Relaxed structures from a DFT study of Ga on Al's site at the 1/2⟨110⟩ edge dislocation in Al (Fm-3m)

They can include metastable forms and reference structures, such as a clean host or a free molecule. Learned potentials proposed many of the starting structures, and made any amorphous part.

The defect in the dipole's cell (Al743Ga), relaxed in PBEsol with the first 502 atoms held:
744
Lattice="44.2214 0 0 0.0733 27.8419 2.4589 0 0 9.8355" pbc="T T T"
Al 5.705 1.381 0.748
Al 17.616 1.38 0.744
Al 8.663 1.494 0.717
Al 11.652 1.538 0.703
Al 14.649 1.497 0.713
Al 26.454 0.918 0.82
Al 23.516 1.069 0.798
Al 2.763 1.239 0.775
Al 20.571 1.227 0.774
Al 23.913 7.932 0.781
Al 21.132 8.079 0.795
Al 18.395 8.247 0.841
Al 4.997 8.258 0.827
Al 7.69 8.405 0.917
Al 15.707 8.394 0.939
Al 10.361 8.413 1.019
Al 13.035 8.398 1.031
Al 7.086 3.719 1.524
Al 16.238 3.718 1.517
Al 10.112 3.793 1.476
Al 13.195 3.79 1.47
Al 25.085 3.265 1.61
Al 22.164 3.411 1.589
Al 4.118 3.578 1.564
Al 19.221 3.568 1.561
Al 25.406 10.202 1.598
Al 22.637 10.352 1.61
Al 3.505 10.539 1.625
Al 19.889 10.521 1.634
Al 28.343 17.11 1.567
Al 25.61 17.272 1.602
Al 22.864 17.443 1.628
Al 0.529 17.454 1.637
Al 3.306 17.599 1.646
Al 20.097 17.596 1.641
Al 6.101 17.719 1.649
Al 17.312 17.719 1.646
Al 8.904 17.8 1.65
Al 11.71 17.828 1.65
Al 14.514 17.8 1.649
Al 6.241 10.697 1.658
Al 17.155 10.689 1.668
Al 8.977 10.79 1.696
Al 11.7 10.8 1.716
Al 14.421 10.78 1.704
Al 11.655 6.036 2.095
Al 8.524 6.027 2.199
Al 14.783 6.018 2.173
Al 32.456 19.421 2.204
Al 35.13 19.397 2.23
Al 5.454 5.922 2.335
Al 17.883 5.912 2.322
Al 29.784 19.413 2.287
Al 37.802 19.424 2.337
Al 23.745 5.62 2.411
Al 20.845 5.761 2.386
Al 24.095 12.63 2.425
Al 21.346 12.799 2.448
Al 27.1 19.546 2.389
Al 40.5 19.578 2.42
Al 24.37 19.717 2.442
Al 1.468 26.739 2.443
Al 22.008 26.727 2.445
Al 4.394 26.88 2.424
Al 19.069 26.879 2.423
Al 7.321 27.003 2.404
Al 16.133 27.007 2.401
Al 4.802 12.976 2.467
Al 18.598 12.964 2.473
Al 7.563 13.094 2.491
Al 10.326 13.146 2.512
Al 13.083 13.143 2.515
Al 15.841 13.085 2.497
Al 43.249 19.729 2.456
Al 1.818 19.867 2.466
Al 21.592 19.866 2.459
Al 4.633 19.992 2.464
Al 18.784 19.995 2.46
Al 7.463 20.091 2.46
Al 10.297 20.148 2.455
Al 13.13 20.15 2.454
Al 15.961 20.096 2.456
Al 27.911 26.417 2.5
Al 24.955 26.569 2.469
Al 22.045 1.147 3.245
Al 4.233 1.311 3.221
Al 19.095 1.305 3.219
Al 7.181 1.444 3.191
Al 16.135 1.446 3.186
Al 10.153 1.526 3.166
Al 13.155 1.528 3.164
Al 22.517 8.003 3.244
Al 25.527 14.91 3.235
Al 24.986 0.992 3.268
Al 19.757 8.16 3.271
Al 6.349 8.34 3.325
Al 17.047 8.333 3.343
Al 22.78 15.08 3.26
Al 20.027 15.244 3.281
Al 3.373 15.255 3.282
Al 6.145 15.385 3.292
Al 17.263 15.379 3.293
Al 8.927 15.467 3.3
Al 11.709 15.494 3.305
Al 14.488 15.464 3.302
Al 26.151 21.96 3.344
Al 41.551 21.98 3.324
Al 0.233 22.114 3.297
Al 23.22 22.108 3.301
Al 3.112 22.243 3.283
Al 20.329 22.245 3.282
Al 5.983 22.359 3.272
Al 8.851 22.444 3.263
Al 14.583 22.448 3.261
Al 17.453 22.364 3.269
Al 11.717 22.477 3.258
Al 9.027 8.428 3.433
Al 38.572 21.845 3.403
Al 11.697 8.394 3.499
Al 14.37 8.41 3.452
Al 29.195 21.825 3.464
Al 32.335 21.783 3.596
Al 35.453 21.777 3.557
Al 11.652 3.796 3.923
Al 20.697 3.488 4.035
Al 17.735 3.647 4
Al 5.596 3.651 4.005
Al 8.59 3.769 3.958
Al 14.726 3.768 3.95
Al 29.711 17.058 4.007
Al 26.977 17.185 4.044
Al 23.627 3.337 4.059
Al 24.019 10.274 4.062
Al 21.261 10.434 4.079
Al 4.874 10.62 4.099
Al 18.521 10.609 4.109
Al 15.787 10.747 4.146
Al 7.609 10.757 4.136
Al 24.239 17.359 4.075
Al 43.371 17.377 4.088
Al 1.915 17.529 4.102
Al 21.483 17.522 4.095
Al 4.702 17.663 4.107
Al 18.706 17.662 4.103
Al 7.502 17.765 4.108
Al 10.307 17.821 4.109
Al 13.113 17.821 4.108
Al 15.914 17.766 4.107
Al 39.931 24.183 4.148
Al 24.828 24.307 4.126
Al 42.873 24.327 4.119
Al 1.567 24.467 4.101
Al 21.895 24.46 4.102
Al 4.472 24.598 4.084
Al 18.979 24.6 4.082
Al 7.372 24.71 4.068
Al 16.072 24.715 4.065
Al 10.271 24.779 4.057
Al 13.17 24.782 4.056
Al 10.341 10.801 4.169
Al 13.059 10.794 4.173
Al 30.812 24.04 4.214
Al 33.891 24.019 4.233
Al 27.795 24.149 4.164
Al 36.945 24.056 4.194
Al 10.096 6.039 4.586
Al 13.213 6.032 4.57
Al 6.968 5.985 4.738
Al 16.353 5.978 4.715
Al 31.12 19.407 4.694
Al 33.794 19.418 4.661
Al 36.464 19.389 4.739
Al 19.376 5.836 4.822
Al 3.973 5.853 4.828
Al 28.445 19.463 4.802
Al 39.144 19.496 4.844
Al 11.724 27.094 4.846
Al 25.187 5.554 4.878
Al 22.299 5.689 4.859
Al 25.473 12.552 4.875
Al 22.72 12.714 4.894
Al 3.424 12.899 4.914
Al 19.973 12.884 4.919
Al 6.181 13.042 4.938
Al 17.221 13.032 4.944
Al 25.742 19.634 4.881
Al 41.868 19.656 4.902
Al 0.419 19.799 4.922
Al 22.986 19.793 4.912
Al 3.223 19.931 4.925
Al 20.191 19.933 4.919
Al 6.047 20.046 4.921
Al 17.374 20.05 4.917
Al 8.88 20.126 4.916
Al 14.546 20.129 4.914
Al 11.713 20.156 4.913
Al 26.432 26.49 4.943
Al 23.481 26.648 4.915
Al 44.226 26.667 4.911
Al 2.931 26.811 4.892
Al 20.538 26.804 4.893
Al 5.857 26.946 4.872
Al 17.601 26.947 4.871
Al 8.787 27.05 4.854
Al 14.664 27.054 4.852
Al 8.945 13.128 4.961
Al 14.462 13.121 4.967
Al 11.705 13.151 4.976
Al 29.393 26.355 4.975
Al 8.663 1.494 5.635
Al 11.652 1.538 5.621
Al 14.649 1.497 5.631
Al 26.454 0.919 5.738
Al 23.516 1.069 5.716
Al 2.763 1.239 5.692
Al 20.571 1.227 5.692
Al 5.705 1.381 5.666
Al 17.616 1.38 5.662
Al 23.913 7.932 5.698
Al 21.132 8.079 5.712
Al 4.997 8.258 5.745
Al 26.903 14.833 5.681
Al 24.154 14.994 5.707
Al 1.99 15.178 5.734
Al 21.405 15.164 5.73
Al 4.758 15.325 5.746
Al 18.647 15.317 5.747
Al 1.674 22.179 5.749
Al 21.772 22.178 5.749
Al 4.548 22.304 5.736
Al 18.89 22.308 5.734
Al 7.418 22.407 5.726
Al 16.018 22.412 5.723
Al 10.284 22.468 5.719
Al 13.15 22.47 5.718
Al 18.395 8.247 5.759
Al 7.69 8.405 5.835
Al 7.536 15.433 5.756
Al 15.876 15.428 5.757
Al 10.318 15.488 5.762
Al 13.099 15.486 5.763
Al 27.652 21.885 5.85
Al 40.076 21.911 5.812
Al 24.678 22.036 5.776
Al 43.008 22.048 5.767
Al 10.361 8.413 5.937
Al 13.035 8.397 5.948
Al 15.707 8.394 5.856
Al 37.025 21.797 5.938
Al 30.769 21.792 6.005
Al 33.892 21.778 6.059
Al 7.086 3.719 6.442
Al 16.238 3.718 6.435
Al 10.112 3.792 6.393
Al 13.195 3.789 6.388
Al 25.085 3.265 6.528
Al 22.164 3.411 6.507
Al 4.118 3.578 6.481
Al 19.221 3.568 6.479
Al 25.406 10.202 6.516
Al 22.637 10.352 6.528
Al 3.505 10.539 6.543
Al 28.343 17.11 6.485
Al 25.61 17.272 6.52
Al 22.864 17.443 6.545
Al 20.435 24.532 6.55
Al 5.922 24.658 6.534
Al 17.525 24.662 6.532
Al 8.822 24.752 6.52
Al 11.72 24.79 6.514
Al 14.621 24.756 6.518
Al 19.889 10.521 6.552
Al 6.241 10.697 6.576
Al 17.155 10.689 6.586
Al 8.977 10.79 6.614
Al 11.7 10.8 6.634
Al 14.421 10.78 6.622
Al 0.529 17.454 6.555
Al 3.306 17.599 6.564
Al 20.097 17.596 6.559
Al 6.101 17.719 6.567
Al 17.312 17.719 6.564
Al 8.904 17.8 6.567
Al 11.71 17.828 6.567
Al 14.514 17.8 6.566
Al 29.296 24.082 6.648
Al 38.444 24.113 6.628
Al 26.307 24.227 6.601
Al 41.407 24.255 6.591
Al 0.112 24.398 6.568
Al 23.359 24.385 6.572
Al 3.02 24.534 6.551
Al 32.348 24.023 6.691
Al 35.428 24.026 6.677
Al 11.655 6.036 7.013
Al 8.525 6.027 7.116
Al 14.782 6.018 7.09
Al 32.456 19.421 7.122
Al 35.13 19.397 7.148
Al 17.883 5.912 7.24
Al 29.784 19.413 7.205
Al 23.745 5.62 7.328
Al 20.845 5.761 7.304
Al 5.454 5.922 7.253
Al 24.095 12.63 7.343
Al 37.801 19.424 7.254
Al 27.1 19.546 7.307
Al 40.499 19.578 7.338
Al 4.394 26.88 7.342
Al 19.069 26.879 7.341
Al 7.321 27.003 7.321
Al 16.133 27.007 7.319
Al 10.255 27.081 7.307
Al 13.195 27.084 7.307
Al 21.346 12.799 7.365
Al 4.802 12.976 7.385
Al 18.598 12.964 7.391
Al 7.563 13.094 7.408
Al 10.326 13.146 7.43
Al 13.083 13.143 7.433
Al 15.841 13.085 7.415
Al 24.37 19.717 7.36
Al 43.249 19.729 7.374
Al 1.818 19.867 7.383
Al 21.592 19.866 7.376
Al 4.633 19.992 7.382
Al 18.784 19.995 7.377
Al 7.463 20.091 7.377
Al 10.297 20.148 7.373
Al 13.13 20.15 7.372
Al 15.961 20.096 7.374
Al 27.911 26.417 7.418
Al 24.955 26.569 7.387
Al 1.468 26.739 7.361
Al 22.008 26.727 7.363
Al 4.233 1.311 8.139
Al 19.095 1.305 8.136
Al 7.181 1.444 8.108
Al 16.135 1.446 8.104
Al 10.153 1.526 8.083
Al 13.154 1.528 8.081
Al 24.986 0.992 8.185
Al 22.045 1.147 8.163
Al 22.518 8.003 8.161
Al 19.757 8.159 8.188
Al 6.349 8.34 8.242
Al 25.527 14.91 8.153
Al 22.78 15.08 8.178
Al 20.027 15.244 8.198
Al 3.373 15.255 8.199
Al 6.145 15.385 8.21
Al 17.263 15.379 8.211
Al 8.927 15.467 8.218
Al 11.709 15.494 8.223
Al 14.488 15.464 8.22
Al 41.551 21.98 8.242
Al 0.233 22.114 8.215
Al 23.22 22.108 8.219
Al 3.112 22.243 8.201
Al 20.329 22.245 8.2
Al 5.983 22.359 8.19
Al 8.851 22.444 8.18
Al 14.583 22.448 8.178
Al 17.453 22.364 8.187
Al 11.717 22.477 8.176
Al 17.047 8.334 8.26
Al 38.571 21.845 8.321
Al 26.151 21.96 8.262
Al 9.026 8.428 8.35
Al 11.697 8.394 8.416
Al 14.37 8.41 8.369
Al 29.195 21.825 8.382
Al 32.335 21.783 8.514
Al 35.454 21.777 8.475
Al 11.652 3.796 8.841
Al 17.735 3.647 8.917
Al 5.597 3.651 8.922
Al 8.59 3.769 8.875
Al 14.726 3.768 8.867
Al 29.711 17.058 8.924
Al 23.627 3.337 8.976
Al 20.697 3.488 8.953
Al 24.019 10.274 8.979
Al 21.261 10.434 8.996
Al 4.874 10.62 9.017
Al 18.522 10.609 9.026
Al 26.977 17.185 8.961
Al 24.239 17.359 8.993
Al 43.371 17.377 9.005
Al 1.915 17.529 9.019
Al 21.483 17.522 9.012
Al 4.702 17.663 9.024
Al 18.706 17.662 9.021
Al 7.502 17.765 9.025
Al 10.307 17.821 9.026
Al 13.113 17.821 9.025
Al 15.914 17.766 9.024
Al 24.828 24.307 9.044
Al 42.874 24.327 9.037
Al 1.567 24.467 9.018
Al 21.895 24.46 9.019
Al 4.472 24.598 9.001
Al 18.979 24.6 8.999
Al 7.372 24.71 8.985
Al 16.072 24.715 8.983
Al 10.271 24.779 8.975
Al 13.17 24.782 8.974
Al 15.787 10.747 9.063
Al 7.609 10.757 9.053
Al 10.341 10.801 9.086
Al 13.059 10.794 9.09
Al 30.812 24.04 9.132
Al 27.795 24.149 9.081
Al 36.945 24.057 9.111
Al 39.931 24.182 9.066
Al 33.891 24.019 9.151
Al 10.095 6.039 9.503
Al 13.213 6.032 9.488
Al 16.352 5.978 9.631
Al 31.12 19.407 9.612
Al 33.794 19.418 9.578
Al 19.376 5.836 9.739
Al 3.973 5.853 9.745
Al 6.968 5.985 9.654
Al 36.464 19.389 9.656
Al 28.445 19.463 9.719
Al 25.187 5.554 9.795
Al 22.299 5.689 9.777
Al 25.473 12.552 9.792
Al 22.72 12.714 9.812
Al 3.424 12.899 9.832
Al 19.973 12.884 9.837
Al 39.145 19.496 9.761
Al 25.742 19.634 9.798
Al 41.868 19.656 9.819
Al 0.419 19.799 9.839
Al 22.986 19.793 9.829
Al 3.223 19.932 9.842
Al 20.191 19.933 9.836
Al 6.047 20.046 9.838
Al 17.374 20.05 9.834
Al 8.88 20.126 9.833
Al 14.546 20.129 9.831
Al 11.713 20.156 9.83
Al 23.481 26.648 9.833
Al 44.226 26.667 9.828
Al 2.931 26.811 9.81
Al 20.538 26.804 9.81
Al 5.857 26.946 9.79
Al 17.601 26.948 9.788
Al 8.787 27.05 9.771
Al 11.724 27.094 9.764
Al 14.664 27.054 9.77
Al 6.181 13.042 9.855
Al 17.221 13.032 9.861
Al 8.945 13.128 9.878
Al 14.462 13.122 9.884
Al 11.705 13.151 9.893
Al 29.393 26.355 9.893
Al 26.432 26.49 9.86
Al 26.903 14.833 10.599
Al 24.154 14.994 10.624
Al 21.405 15.164 10.648
Al 7.418 22.407 10.643
Al 16.018 22.412 10.64
Al 10.284 22.468 10.636
Al 13.15 22.47 10.635
Al 1.99 15.178 10.651
Al 4.758 15.325 10.664
Al 18.647 15.317 10.664
Al 7.536 15.433 10.673
Al 15.876 15.428 10.674
Al 10.318 15.488 10.68
Al 13.099 15.486 10.681
Al 40.076 21.911 10.729
Al 24.677 22.036 10.693
Al 43.008 22.048 10.684
Al 1.674 22.179 10.666
Al 21.772 22.178 10.667
Al 4.548 22.304 10.654
Al 18.89 22.308 10.651
Al 27.652 21.885 10.767
Al 30.769 21.792 10.922
Al 37.025 21.797 10.855
Al 33.892 21.778 10.976
Al 17.525 24.662 11.449
Al 8.822 24.751 11.437
Al 11.72 24.79 11.431
Al 14.621 24.756 11.435
Al 38.444 24.113 11.545
Al 26.307 24.227 11.519
Al 41.407 24.255 11.508
Al 0.112 24.398 11.485
Al 23.359 24.385 11.489
Al 3.02 24.534 11.468
Al 20.435 24.532 11.468
Al 5.922 24.658 11.452
Al 32.348 24.023 11.608
Al 35.428 24.026 11.594
Al 29.296 24.082 11.565
Al 10.255 27.081 12.225
Al 13.195 27.084 12.224
Al 29.39 0.795 0.841
Al 38.202 0.825 0.835
Al 41.129 0.952 0.814
Al 44.055 1.094 0.795
Al 29.548 7.71 0.784
Al 32.378 7.661 0.786
Al 35.21 7.671 0.779
Al 38.051 7.736 0.773
Al 26.724 7.806 0.781
Al 40.878 7.837 0.775
Al 43.69 7.966 0.775
Al 2.254 8.105 0.787
Al 32.328 0.726 0.852
Al 35.269 0.739 0.85
Al 31.076 17.03 1.532
Al 33.796 17.015 1.524
Al 36.521 17.032 1.548
Al 33.797 3.025 1.644
Al 27.994 3.139 1.628
Al 30.897 3.051 1.641
Al 36.697 3.07 1.638
Al 39.598 3.17 1.621
Al 42.5 3.298 1.605
Al 1.188 3.435 1.587
Al 30.994 10.008 1.592
Al 33.8 9.985 1.591
Al 36.603 10.031 1.585
Al 28.194 10.084 1.593
Al 39.403 10.108 1.592
Al 42.198 10.233 1.595
Al 0.751 10.381 1.605
Al 39.257 17.136 1.586
Al 41.995 17.297 1.618
Al 32.361 5.341 2.44
Al 35.224 5.344 2.437
Al 29.496 5.393 2.436
Al 38.101 5.415 2.43
Al 26.625 5.493 2.426
Al 40.969 5.526 2.419
Al 43.843 5.652 2.407
Al 2.513 5.784 2.388
Al 32.406 12.325 2.394
Al 35.186 12.335 2.395
Al 29.627 12.377 2.4
Al 37.969 12.398 2.402
Al 26.855 12.482 2.409
Al 40.745 12.507 2.413
Al 43.511 12.657 2.426
Al 2.047 12.819 2.445
Al 30.88 26.309 2.529
Al 33.88 26.278 2.536
Al 36.865 26.332 2.52
Al 39.821 26.451 2.488
Al 42.76 26.594 2.462
Al 1.297 1.166 3.244
Al 30.963 7.68 3.244
Al 33.789 7.659 3.245
Ga 36.63 7.694 3.242
Al 28.135 7.753 3.241
Al 39.47 7.784 3.236
Al 25.316 7.866 3.239
Al 42.286 7.9 3.233
Al 0.866 8.034 3.237
Al 31.04 14.687 3.189
Al 33.796 14.665 3.182
Al 36.557 14.698 3.199
Al 28.28 14.768 3.21
Al 39.321 14.79 3.222
Al 42.077 14.936 3.246
Al 33.799 0.722 3.312
Al 30.859 0.752 3.307
Al 36.737 0.774 3.302
Al 27.923 0.852 3.29
Al 39.666 0.885 3.284
Al 42.591 1.023 3.263
Al 3.632 8.179 3.26
Al 0.611 15.098 3.266
Al 2.649 3.506 4.036
Al 35.198 10.004 4.049
Al 32.437 17.02 3.983
Al 35.156 17.016 3.991
Al 37.89 17.072 4.026
Al 32.349 3.031 4.103
Al 35.247 3.039 4.101
Al 29.447 3.089 4.094
Al 38.147 3.115 4.089
Al 26.541 3.199 4.078
Al 41.046 3.234 4.072
Al 43.953 3.366 4.055
Al 29.592 10.04 4.051
Al 32.393 9.991 4.051
Al 26.798 10.138 4.054
Al 38.009 10.069 4.051
Al 40.806 10.169 4.052
Al 43.589 10.306 4.058
Al 2.131 10.458 4.072
Al 40.625 17.216 4.062
Al 33.8 5.341 4.898
Al 28.062 5.438 4.89
Al 30.932 5.361 4.897
Al 36.663 5.372 4.901
Al 39.528 5.472 4.883
Al 42.403 5.589 4.872
Al 1.063 5.718 4.858
Al 31.015 12.345 4.855
Al 33.795 12.323 4.853
Al 28.24 12.423 4.863
Al 36.577 12.36 4.857
Al 39.359 12.446 4.867
Al 42.13 12.58 4.878
Al 0.669 12.738 4.894
Al 41.292 26.522 4.933
Al 32.377 26.282 4.995
Al 35.377 26.294 4.99
Al 38.345 26.385 4.963
Al 32.418 14.67 5.641
Al 35.175 14.674 5.647
Al 41.128 0.952 5.732
Al 44.054 1.094 5.712
Al 29.548 7.71 5.702
Al 32.378 7.664 5.704
Al 35.21 7.67 5.709
Al 38.051 7.734 5.703
Al 26.724 7.806 5.698
Al 40.878 7.84 5.693
Al 43.69 7.965 5.693
Al 2.254 8.104 5.704
Al 29.66 14.72 5.658
Al 37.939 14.734 5.669
Al 40.7 14.859 5.694
Al 43.454 15.017 5.716
Al 32.329 0.727 5.77
Al 35.269 0.74 5.768
Al 29.39 0.795 5.759
Al 38.202 0.825 5.753
Al 33.796 17.015 6.442
Al 27.995 3.139 6.546
Al 39.596 3.173 6.539
Al 42.498 3.299 6.521
Al 1.188 3.435 6.505
Al 30.991 10.009 6.51
Al 33.795 9.989 6.508
Al 36.603 10.022 6.502
Al 28.193 10.084 6.511
Al 39.408 10.111 6.509
Al 42.2 10.235 6.513
Al 0.752 10.381 6.523
Al 31.076 17.03 6.45
Al 36.521 17.032 6.466
Al 39.257 17.137 6.504
Al 41.995 17.297 6.536
Al 33.799 3.027 6.562
Al 30.899 3.052 6.558
Al 36.697 3.072 6.557
Al 26.625 5.493 7.343
Al 40.967 5.527 7.337
Al 43.843 5.652 7.325
Al 2.512 5.784 7.306
Al 32.405 12.326 7.312
Al 35.186 12.332 7.311
Al 29.627 12.377 7.318
Al 37.968 12.394 7.319
Al 26.855 12.482 7.327
Al 40.746 12.508 7.33
Al 43.511 12.657 7.344
Al 32.364 5.342 7.357
Al 29.497 5.393 7.353
Al 35.23 5.351 7.361
Al 38.097 5.42 7.353
Al 2.047 12.819 7.362
Al 30.88 26.309 7.447
Al 36.865 26.332 7.437
Al 39.821 26.451 7.406
Al 42.76 26.594 7.38
Al 33.88 26.278 7.454
Al 31.04 14.687 8.107
Al 33.796 14.664 8.1
Al 36.557 14.696 8.116
Al 28.28 14.768 8.128
Al 39.32 14.789 8.14
Al 33.799 0.723 8.229
Al 30.859 0.752 8.224
Al 36.736 0.775 8.221
Al 27.922 0.852 8.208
Al 39.666 0.886 8.201
Al 42.592 1.022 8.18
Al 1.297 1.166 8.162
Al 30.963 7.68 8.162
Al 33.795 7.659 8.163
Al 36.631 7.697 8.159
Al 28.135 7.753 8.159
Al 39.465 7.782 8.154
Al 25.316 7.866 8.156
Al 42.286 7.9 8.151
Al 0.865 8.034 8.155
Al 3.632 8.179 8.178
Al 42.077 14.936 8.164
Al 0.611 15.098 8.184
Al 32.437 17.019 8.901
Al 35.156 17.015 8.909
Al 37.89 17.072 8.944
Al 32.348 3.03 9.02
Al 35.247 3.042 9.021
Al 29.446 3.089 9.011
Al 38.147 3.118 9.009
Al 26.541 3.199 8.996
Al 41.048 3.233 8.989
Al 43.953 3.366 8.972
Al 2.65 3.506 8.954
Al 29.592 10.04 8.969
Al 32.395 9.99 8.968
Al 35.2 9.998 8.963
Al 26.798 10.138 8.972
Al 38.005 10.062 8.963
Al 40.804 10.168 8.97
Al 43.588 10.305 8.976
Al 2.13 10.458 8.99
Al 40.625 17.215 8.98
Al 33.794 5.338 9.817
Al 28.061 5.438 9.808
Al 30.929 5.359 9.814
Al 36.663 5.381 9.818
Al 39.535 5.469 9.803
Al 42.406 5.587 9.789
Al 1.064 5.718 9.776
Al 31.016 12.344 9.774
Al 33.796 12.321 9.771
Al 28.24 12.423 9.781
Al 36.577 12.356 9.773
Al 39.358 12.444 9.784
Al 42.129 12.579 9.796
Al 0.668 12.738 9.811
Al 32.377 26.283 9.912
Al 35.377 26.295 9.908
Al 38.345 26.386 9.881
Al 41.292 26.522 9.851
Al 29.66 14.719 10.575
Al 32.418 14.67 10.559
Al 35.175 14.673 10.565
Al 37.939 14.734 10.587
Al 40.7 14.858 10.611
Al 43.454 15.017 10.634
